Relaxed structures from a DFT study of interstitial H near the interface of amorphous Al2O3 on amorphous SiO2

They can include metastable forms and reference structures, such as a clean host or a free molecule. Learned potentials proposed many of the starting structures, and made any amorphous part.

A periodic cell (Al52HO148Si35, charge +1), relaxed in HSE06:
236
Lattice="11 0 0 0 11 0 0 0 24.3453" pbc="T T T"
Al 5.369 1.025 0.114
Al 2.378 8.406 0.051
Al 2.509 2.925 0.157
O 2.89 6.35 0.218
Si 7.114 7.409 0.265
O 1.055 1.971 0.383
Si 8.892 5.151 0.423
O 4.175 8.736 0.353
O 4.088 2.18 0.512
Al 6.002 4.815 0.602
O 2.336 10.291 0.609
Al 0.843 0.235 0.751
Al 10.525 2.812 0.862
O 9.468 1.526 1.191
O 7.651 4.351 1.169
O 6.062 6.537 1.201
Al 9.838 7.76 1.211
O 8.081 8.295 1.262
O 9.555 6.034 1.648
Al 3.808 10.052 1.589
O 5.122 0.224 1.73
O 1.867 7.993 1.709
O 2.65 3.693 1.801
Al 2.392 6.318 1.949
O 5.442 4.105 2.099
Al 4.181 2.936 2.194
O 10.924 3.535 2.429
Al 8.498 1.246 2.548
O 0.597 10.892 2.505
O 10.5 8.549 2.57
Al 7.4 9.085 2.834
Al 1.242 9.221 2.842
O 7.474 10.828 2.765
Al 5.442 6.771 2.932
Al 7.125 4.1 3.003
Al 10.332 5.145 2.988
O 1.205 5.522 2.972
O 5.798 8.454 2.973
O 7.088 2.264 3.096
Al 5.925 0.863 3.247
Al 1.531 3.677 3.22
O 3.701 6.414 3.199
O 3.053 9.92 3.167
O 4.413 2.002 3.667
O 8.748 4.366 3.724
Al 0.301 0.9 3.922
O 1.667 1.992 3.921
O 9.563 1.322 3.966
O 6.36 5.604 3.966
O 8.37 8.386 4.097
O 10.14 6.287 4.298
Al 10.18 8.019 4.299
O 2.766 4.055 4.504
O 0.955 8.587 4.478
Al 3.85 10.327 4.666
O 5.538 10.852 4.67
Al 3.058 5.746 4.781
Al 3.151 2.343 5.032
Al 9.115 5.221 5.317
Al 9.356 2.326 5.397
O 10.856 3.211 5.416
O 0.223 10.89 5.442
O 2.992 0.557 5.646
O 3.548 8.829 5.579
Al 6.201 5.948 5.781
Al 7.884 8.228 5.821
O 4.382 5.748 5.904
Al 1.869 8.334 5.905
O 1.932 6.589 5.999
O 8.014 6.391 6.067
O 6.106 7.742 6.142
O 7.947 10.045 6.101
Al 6.506 0.071 6.195
O 8.478 3.675 6.172
O 9.833 8.378 6.154
Al 9.677 10.371 6.414
O 6.614 1.721 6.535
Al 1.564 0.103 6.56
O 9.457 1.182 6.737
O 10.344 5.5 6.677
Al 4.74 8.571 6.833
O 3.475 2.99 6.878
Al 10.76 3.853 7.008
O 6.087 4.598 7.033
Al 7.131 3.197 7.185
O 5.571 10.061 7.225
O 1.652 9.473 7.321
Al 4.31 4.609 7.391
Al 1.581 5.899 7.615
Al 9.704 6.873 7.586
O 1.152 1.344 7.714
O 1.325 4.176 7.67
Al 2.211 2.74 8.163
O 9.994 10.399 8.208
Al 10.398 1.216 8.326
O 3.215 5.822 8.303
O 8.524 8.056 8.349
O 10.094 3.014 8.45
O 0.365 6.971 8.447
O 3.988 8.761 8.439
O 8.834 5.693 8.791
O 7.443 3.313 8.968
Al 2.429 9.318 8.967
Al 5.635 9.675 8.966
Al 8.718 9.617 9.108
O 4.511 4.042 9.216
O 7.244 10.487 9.298
Al 9.038 4.054 9.403
Al 7.597 6.846 9.389
O 6.146 8.045 9.597
O 4.981 0.174 9.716
O 1.934 2.669 9.92
Al 6.095 3.943 9.943
O 2.378 10.752 9.982
Al 3.408 5.233 10.055
O 10.789 0.854 10.181
Al 0.674 6.87 10.198
O 2.024 8.056 10.217
O 1.579 5.361 10.28
O 6.475 5.63 10.274
Al 6.579 0.741 10.499
Al 1.567 1.159 10.796
O 8.265 1.143 10.932
O 9.35 9.706 10.867
O 9.778 4.194 10.972
O 4.126 6.634 11.031
O 8.062 7.414 10.985
O 5.999 2.55 11.106
Al 3.997 10.757 11.108
Si 9.6 0.347 11.216
Al 5.944 7.162 11.181
Al 1.395 3.893 11.362
O 10.619 7.513 11.372
Si 3.06 7.805 11.51
O 3.212 4.114 11.715
Si 9.227 8.171 11.741
O 3.886 9.127 11.682
O 5.755 0.004 11.943
O 2.998 0.837 12.093
O 0.857 2.279 12.153
O 7.572 4.085 12.349
Si 9.166 4.343 12.472
O 10.144 0.505 12.715
Si 6.433 3.021 12.652
O 0.85 4.88 12.736
O 2.156 7.261 12.711
O 6.178 7.787 12.789
O 9.226 5.779 13.188
O 8.732 8.554 13.213
Si 10.719 1.927 13.306
O 5.248 3.881 13.329
Si 3.643 3.988 13.297
O 9.671 3.115 13.376
Si 6.058 0.287 13.513
O 6.824 1.73 13.537
Si 1.662 5.96 13.586
Si 3.189 1.046 13.72
H 10.036 5.994 13.661
Si 7.19 8.485 13.822
O 3.055 2.632 13.974
O 3.04 5.249 14.118
O 6.863 10.067 14.128
O 4.617 0.49 14.201
O 2.099 0.155 14.486
O 0.631 6.507 14.703
O 0.114 1.681 14.831
O 7.166 7.769 15.258
Si 1.041 0.625 15.622
Si 0.019 6.566 16.203
O 0.231 10.391 16.209
O 9.853 5.459 16.411
O 10.361 8.016 16.468
O 1.823 1.37 16.786
Si 6.929 7.855 16.853
O 1.228 6.3 17.21
O 5.449 7.321 17.223
Si 10.706 9.345 17.319
O 7.15 9.423 17.312
O 7.833 6.712 17.549
O 8.207 1.179 17.6
O 1.74 3.779 17.666
Si 8.887 5.514 17.728
O 8.253 4.006 17.907
O 3.263 8.342 17.93
Si 1.886 2.252 18.116
O 9.477 9.968 18.131
Si 8.001 10.594 18.101
Si 1.92 5.273 18.232
O 3.479 5.708 18.247
Si 4.277 7.128 18.288
O 0.763 8.961 18.454
Si 8.05 2.524 18.566
O 3.319 2.019 18.826
O 9.802 6.058 18.953
Si 2.257 9.001 18.999
O 0.768 1.742 19.19
O 6.556 2.304 19.188
O 2.645 10.527 19.233
O 7.297 10.79 19.554
O 1.171 5.303 19.674
O 9.079 2.447 19.835
O 4.767 7.255 19.845
Si 3.347 0.803 19.896
Si 6.349 0.984 20.127
O 4.851 0.43 20.197
Si 10.716 5.758 20.256
O 2.394 8.125 20.352
Si 0.817 1.402 20.792
O 9.786 4.71 21.047
Si 3.716 7.517 21.059
O 2.403 1.235 21.163
Si 9.609 3.146 21.209
O 10.989 0.11 21.262
O 0.001 6.861 21.363
O 6.628 1.389 21.636
O 0.094 2.606 21.579
O 3.41 6.206 21.937
O 4.339 8.633 22.044
O 9.919 8.988 22.114
O 8.581 2.863 22.419
Si 10.11 10.53 22.509
Si 0.004 7.882 22.6
O 8.682 0.256 22.682
Si 7.725 1.542 22.791
O 1.51 8.355 22.936
O 2.494 4.089 23.273
Si 3.442 5.376 23.319
Si 5.057 9.164 23.351
O 5.128 10.735 23.373
O 6.461 8.373 23.538
O 4.965 4.908 23.625
O 7.979 6.216 23.899
O 10.825 10.546 23.937
O 10.459 7.358 24.032
O 6.899 1.746 24.163
O 9.999 4.168 24.243

A periodic cell (Al52HO148Si35, net moment 1 μB), relaxed in HSE06:
236
Lattice="11 0 0 0 11 0 0 0 24.3453" pbc="T T T"
Al 2.383 8.424 0.048
Al 5.365 1.012 0.123
Al 2.507 2.915 0.146
O 2.884 6.347 0.209
Si 7.127 7.426 0.26
O 1.051 1.962 0.371
Si 8.893 5.159 0.418
O 4.185 8.723 0.356
O 4.086 2.171 0.507
Al 5.996 4.833 0.593
O 2.371 10.302 0.602
Al 0.867 0.226 0.762
Al 10.52 2.813 0.853
O 7.644 4.362 1.146
O 9.464 1.529 1.196
O 6.066 6.555 1.186
Al 9.851 7.766 1.232
O 8.095 8.313 1.257
O 9.556 6.042 1.642
Al 3.829 10.032 1.604
O 5.141 0.204 1.731
O 1.871 8.005 1.697
O 2.643 3.699 1.771
Al 2.393 6.327 1.939
O 5.438 4.115 2.08
Al 4.177 2.952 2.182
O 10.925 3.55 2.401
O 0.623 10.868 2.511
Al 8.513 1.271 2.574
O 10.525 8.532 2.599
Al 7.416 9.101 2.838
O 7.496 10.844 2.783
O 1.196 5.54 2.946
Al 5.439 6.782 2.925
Al 1.262 9.196 2.877
Al 7.133 4.117 2.999
Al 10.325 5.15 2.99
O 5.813 8.465 2.962
O 7.09 2.277 3.093
Al 1.524 3.693 3.197
O 3.693 6.442 3.187
O 3.075 9.882 3.178
Al 5.93 0.869 3.256
O 4.419 1.995 3.631
O 8.762 4.391 3.684
Al 0.325 0.882 3.923
O 1.657 2.007 3.9
O 6.37 5.615 3.927
O 9.605 1.362 3.972
O 8.398 8.399 4.088
O 10.171 6.271 4.32
Al 10.203 7.999 4.332
O 2.771 4.075 4.433
O 0.985 8.555 4.515
Al 3.869 10.294 4.684
O 5.553 10.843 4.678
Al 3.041 5.759 4.781
Al 3.159 2.345 4.988
Al 9.137 5.195 5.342
Al 9.417 2.386 5.406
O 10.873 3.34 5.4
O 0.253 10.9 5.451
O 2.996 0.54 5.597
O 3.569 8.812 5.617
O 4.416 5.715 5.819
Al 6.23 5.946 5.757
Al 7.9 8.221 5.799
O 8.008 6.395 6
Al 1.883 8.335 5.969
O 8.382 3.656 6.057
O 2.007 6.595 6.123
O 7.983 10.047 6.103
Al 6.513 0.037 6.22
O 6.115 7.735 6.159
O 9.844 8.349 6.178
Al 9.7 10.44 6.433
Al 1.598 0.155 6.583
O 6.575 1.674 6.6
O 9.508 1.246 6.73
O 3.535 2.967 6.683
O 10.303 5.49 6.723
Al 4.741 8.531 6.888
Al 10.986 3.938 7.017
O 6.106 4.597 7.011
Al 7.119 3.175 7.149
Al 4.347 4.554 7.263
O 1.699 9.52 7.347
O 5.609 10.003 7.255
Al 9.824 6.92 7.61
O 1.275 1.464 7.693
O 1.555 4.24 7.671
Al 1.85 5.95 7.844
Al 2.523 2.816 8.238
O 10.123 10.493 8.173
Al 10.517 1.323 8.321
O 3.554 5.878 8.325
O 10.136 3.119 8.364
O 0.471 6.972 8.452
O 8.766 8.129 8.506
O 4.005 8.757 8.516
O 8.723 5.71 8.744
O 7.37 3.311 8.948
O 4.265 3.626 8.968
Al 2.441 9.392 9.009
Al 5.714 9.613 8.996
Al 8.937 9.722 9.213
Al 8.988 4.061 9.329
O 7.324 10.395 9.319
Al 7.753 7.011 9.403
O 6.228 7.924 9.614
O 5.06 0.119 9.712
Al 5.842 3.659 9.827
O 1.941 2.73 9.928
O 2.432 10.865 9.961
Al 3.729 5.338 10.114
O 1.765 5.458 10.15
O 10.839 1.041 10.161
Al 0.689 6.883 10.23
O 1.905 8.214 10.295
O 5.627 5.298 10.383
Al 6.671 0.648 10.509
Al 1.585 1.244 10.803
O 9.531 9.877 10.818
O 8.297 1.226 10.906
O 9.777 4.164 10.877
O 5.928 2.414 11.097
O 7.789 6.753 11.131
O 4.013 6.87 11.108
Al 4.028 10.833 11.103
Si 9.657 0.422 11.185
Al 5.867 6.975 11.21
O 10.328 7.259 11.172
Al 1.533 3.963 11.26
Si 2.942 7.982 11.605
O 3.333 4.159 11.669
O 3.699 9.322 11.858
O 5.809 10.929 11.936
O 3.084 0.977 12.063
Si 9.065 7.079 12.137
O 0.948 2.373 12.176
O 7.598 3.987 12.233
Si 9.179 4.295 12.375
Si 6.443 2.967 12.592
O 0.92 4.962 12.583
O 10.194 0.628 12.694
O 2.009 7.38 12.756
O 6.025 7.771 12.772
O 9.27 5.755 13.033
O 8.59 8.249 13.139
Si 10.791 2.013 13.294
O 5.317 3.874 13.317
Si 3.714 4.033 13.264
O 9.741 3.202 13.389
Si 6.099 0.251 13.494
O 6.86 1.696 13.503
Si 1.655 5.988 13.55
Si 3.249 1.111 13.694
Si 7.09 8.416 13.783
O 3.124 2.696 13.986
O 3.083 5.315 14.028
O 6.903 10.021 14.104
O 4.661 0.506 14.181
O 2.144 0.219 14.445
O 0.162 1.748 14.832
O 0.698 6.415 14.756
O 7.03 7.73 15.244
Si 1.071 0.651 15.579
O 0.26 10.395 16.134
Si 0.004 6.538 16.188
O 9.823 5.454 16.431
O 10.371 8.012 16.415
H 5.236 3.544 16.527
O 1.839 1.344 16.792
Si 6.873 7.848 16.838
Si 10.707 9.357 17.239
O 1.16 6.302 17.277
O 5.413 7.294 17.254
O 7.104 9.423 17.282
O 7.812 6.735 17.541
O 8.166 1.195 17.576
O 1.718 3.766 17.674
Si 8.857 5.532 17.738
O 8.214 4.025 17.927
O 3.225 8.332 17.925
O 9.457 9.988 18.02
Si 7.976 10.597 18.046
Si 1.882 2.237 18.11
Si 1.871 5.258 18.256
O 3.429 5.7 18.284
Si 4.231 7.118 18.303
O 0.735 9.008 18.419
Si 8.028 2.53 18.559
O 3.315 2.017 18.831
O 9.755 6.074 18.981
Si 2.221 9.007 18.985
O 0.767 1.718 19.187
O 6.545 2.299 19.203
O 2.643 10.521 19.241
O 7.295 10.777 19.516
O 1.118 5.257 19.699
O 9.074 2.439 19.817
Si 3.345 0.799 19.897
O 4.726 7.266 19.856
Si 6.352 0.96 20.117
O 4.848 0.42 20.194
Si 10.674 5.747 20.273
O 2.349 8.13 20.344
Si 0.818 1.406 20.792
O 9.729 4.705 21.057
Si 3.67 7.527 21.065
O 2.403 1.236 21.166
Si 9.595 3.134 21.197
O 10.989 0.124 21.287
O 10.987 6.835 21.391
O 6.649 1.332 21.63
O 0.094 2.625 21.553
O 3.374 6.206 21.93
O 4.312 8.632 22.052
O 9.938 8.985 22.111
O 8.583 2.824 22.412
Si 10.123 10.521 22.531
Si 0.013 7.877 22.609
O 8.688 0.225 22.721
Si 7.727 1.51 22.797
O 1.523 8.354 22.926
O 2.5 4.076 23.257
Si 3.432 5.375 23.311
Si 5.054 9.16 23.35
O 5.121 10.73 23.369
O 6.467 8.381 23.527
O 4.963 4.924 23.608
O 7.997 6.239 23.89
O 10.845 10.525 23.956
O 10.48 7.379 24.051
O 6.891 1.733 24.156
O 9.99 4.168 24.228

A periodic cell (Al52HO148Si35, charge -1), relaxed in HSE06:
236
Lattice="11 0 0 0 11 0 0 0 24.3453" pbc="T T T"
Al 2.363 8.489 0.014
Al 5.356 1.018 0.11
Al 2.505 2.928 0.118
O 2.871 6.355 0.159
Si 7.135 7.445 0.229
O 1.044 1.981 0.35
O 4.171 8.738 0.316
Si 8.897 5.18 0.387
O 4.073 2.171 0.484
Al 5.992 4.84 0.558
O 2.377 10.337 0.586
Al 0.866 0.253 0.77
Al 10.518 2.835 0.841
O 7.645 4.385 1.107
O 6.065 6.568 1.132
O 9.463 1.555 1.195
Al 9.858 7.786 1.209
O 8.102 8.331 1.227
O 9.562 6.061 1.609
Al 3.844 10.037 1.593
O 5.15 0.216 1.714
O 2.644 3.717 1.734
O 1.863 8.037 1.654
Al 2.386 6.356 1.882
O 5.439 4.113 2.038
Al 4.171 2.962 2.161
O 10.931 3.582 2.379
O 0.622 10.894 2.513
Al 8.525 1.296 2.586
O 10.531 8.548 2.576
Al 7.423 9.124 2.819
O 7.507 10.867 2.772
O 1.21 5.569 2.915
Al 5.435 6.814 2.867
O 5.812 8.496 2.881
Al 1.264 9.22 2.858
Al 7.14 4.139 2.968
Al 10.324 5.177 2.966
O 7.094 2.301 3.071
O 3.692 6.475 3.11
Al 1.532 3.714 3.165
O 3.072 9.902 3.155
Al 5.936 0.89 3.254
O 4.419 2.007 3.61
O 8.767 4.425 3.65
O 6.371 5.647 3.849
Al 0.341 0.903 3.944
O 1.669 2.03 3.861
O 9.618 1.382 3.98
O 8.405 8.416 4.064
O 10.187 6.291 4.295
Al 10.211 8.02 4.322
O 2.781 4.103 4.388
O 0.981 8.603 4.495
O 5.551 10.835 4.649
Al 3.016 5.804 4.701
Al 3.86 10.324 4.67
Al 3.154 2.369 4.976
Al 9.152 5.214 5.328
Al 9.44 2.38 5.441
O 10.911 3.309 5.428
O 0.27 10.935 5.475
O 2.985 0.565 5.584
O 3.566 8.832 5.572
O 4.397 5.787 5.724
Al 6.222 5.977 5.675
Al 7.921 8.224 5.785
O 7.999 6.398 5.944
O 8.413 3.675 6.032
O 1.969 6.631 6.032
Al 1.885 8.385 5.952
O 6.123 7.763 6.085
O 8.004 10.05 6.089
Al 6.52 0.024 6.206
O 9.863 8.348 6.163
O 6.597 1.685 6.451
Al 9.711 10.461 6.457
Al 1.613 0.185 6.628
O 3.524 2.999 6.651
O 10.347 5.508 6.688
O 9.508 1.257 6.768
O 6.069 4.591 6.844
Al 4.738 8.525 6.843
Al 0.001 3.942 7.039
Al 7.089 3.188 7.059
Al 4.328 4.601 7.17
O 5.612 9.993 7.24
O 1.727 9.536 7.357
Al 9.885 6.912 7.641
O 1.296 1.503 7.725
O 1.57 4.274 7.69
Al 1.861 5.99 7.73
O 3.563 5.997 8.181
O 10.158 10.501 8.18
Al 2.562 2.873 8.29
Al 10.538 1.337 8.37
O 10.155 3.142 8.392
O 4.006 8.67 8.45
O 0.529 6.922 8.495
O 8.831 8.134 8.506
O 8.787 5.723 8.69
O 7.326 3.389 8.805
O 4.198 3.782 8.904
Al 2.507 9.378 9.046
Al 5.768 9.51 8.98
Al 8.961 9.732 9.223
Al 8.903 4.05 9.267
O 7.342 10.378 9.281
Al 7.822 6.998 9.385
O 6.277 7.844 9.559
Al 5.813 3.582 9.819
O 5.02 10.794 9.814
Al 3.823 5.458 9.93
O 2.042 2.705 9.995
O 2.42 10.83 10.01
O 10.851 1.048 10.186
O 1.961 5.412 10.223
O 5.65 5.272 10.331
Al 0.801 6.796 10.287
O 1.965 8.175 10.34
Al 6.622 0.654 10.517
O 5.76 2.142 10.621
Al 1.609 1.212 10.847
O 9.605 9.829 10.812
O 9.325 4.079 10.91
O 8.299 1.127 10.956
O 7.836 6.72 11.104
O 4.091 6.894 11.062
Si 9.675 0.377 11.207
Al 5.931 6.914 11.191
O 10.397 7.129 11.201
Al 4.075 10.791 11.243
Al 1.762 3.916 11.379
Si 3 7.944 11.659
O 5.81 0.005 12.048
O 3.433 4.027 12.011
O 3.683 9.293 12.015
Si 9.105 6.985 12.14
O 3.031 0.892 12.167
O 0.967 2.37 12.205
Si 8.904 4.186 12.44
O 0.889 4.95 12.526
O 10.257 0.576 12.704
O 7.327 3.881 12.652
O 2.11 7.26 12.798
O 6.081 7.718 12.751
O 9.175 5.659 13.047
O 8.643 8.187 13.124
Si 10.786 1.999 13.28
O 9.672 3.125 13.363
Si 6.064 0.232 13.617
Si 3.652 3.922 13.612
Si 1.577 5.921 13.578
Si 3.196 0.962 13.798
Si 7.14 8.383 13.756
O 6.748 1.647 13.979
Si 6.671 3.273 14.003
O 5.193 3.927 14.061
O 6.928 9.967 14.11
O 3.071 2.515 14.215
O 4.582 0.295 14.277
O 2.835 5.16 14.301
O 2.055 0.083 14.528
O 0.519 6.466 14.666
O 0.144 1.762 14.836
H 7.386 3.708 15.205
O 7.077 7.686 15.227
Si 0.985 0.63 15.6
Si 10.91 6.552 16.134
O 0.1 10.43 16.18
O 9.741 5.462 16.42
O 10.283 8.014 16.444
O 1.746 1.305 16.836
Si 6.846 7.843 16.801
O 1.109 6.294 17.178
O 5.358 7.333 17.18
O 7.077 9.42 17.256
Si 10.629 9.351 17.272
O 8.149 1.18 17.602
O 1.687 3.773 17.649
O 7.727 6.722 17.573
Si 8.799 5.539 17.738
O 3.198 8.391 17.91
O 8.182 4.022 17.951
Si 1.834 2.249 18.107
O 9.398 9.945 18.118
Si 7.929 10.578 18.056
Si 1.829 5.284 18.181
O 3.381 5.745 18.214
Si 4.193 7.155 18.245
O 0.702 9.002 18.415
Si 8.002 2.524 18.568
O 3.274 2.028 18.819
O 9.71 6.1 18.964
Si 2.186 9.031 18.983
O 0.73 1.781 19.222
O 6.514 2.296 19.206
O 2.573 10.547 19.284
O 7.215 10.756 19.51
O 1.092 5.311 19.637
O 9.043 2.442 19.832
O 4.708 7.274 19.798
Si 3.299 0.83 19.905
Si 6.308 0.959 20.117
O 4.798 0.445 20.211
Si 10.655 5.783 20.236
O 2.34 8.136 20.326
Si 0.793 1.441 20.816
O 9.738 4.726 21.033
Si 3.672 7.533 21.023
O 2.383 1.299 21.181
Si 9.559 3.164 21.2
O 0.012 0.126 21.302
O 10.962 6.876 21.355
O 6.636 1.318 21.625
O 0.035 2.623 21.603
O 3.377 6.21 21.887
O 4.325 8.633 22.012
O 9.909 9.017 22.122
O 8.508 2.9 22.393
Si 10.126 10.55 22.543
Si 0.001 7.906 22.585
O 8.717 0.304 22.718
Si 7.708 1.551 22.787
O 1.51 8.397 22.888
O 2.502 4.079 23.217
Si 3.429 5.384 23.274
Si 5.051 9.17 23.318
O 5.115 10.741 23.345
O 6.47 8.403 23.499
O 4.961 4.931 23.57
O 8.013 6.266 23.854
O 10.494 7.391 24.028
O 10.841 10.53 23.973
O 6.872 1.758 24.145
O 9.992 4.183 24.202
